Relaxed crystal structures

Al4SnSb2Se (I-42m), relaxed in r2SCAN+rVV10:
{"group": "I-42m", "cell": {"a": 6.062, "c": 12.155}, "sites": [["Al", "8i", 0.2454, 0.2454, 0.3785], ["Sn", "2a", 0, 0, 0], ["Sb", "4d", 0, 0.5, 0.25], ["Se", "2b", 0, 0, 0.5]]}

In4SnSb2Se (I-42m), relaxed in r2SCAN+rVV10:
{"group": "I-42m", "cell": {"a": 6.442, "c": 12.963}, "sites": [["In", "8i", 0.2489, 0.2489, 0.3778], ["Sn", "2a", 0, 0, 0], ["Sb", "4d", 0, 0.5, 0.25], ["Se", "2b", 0, 0, 0.5]]}
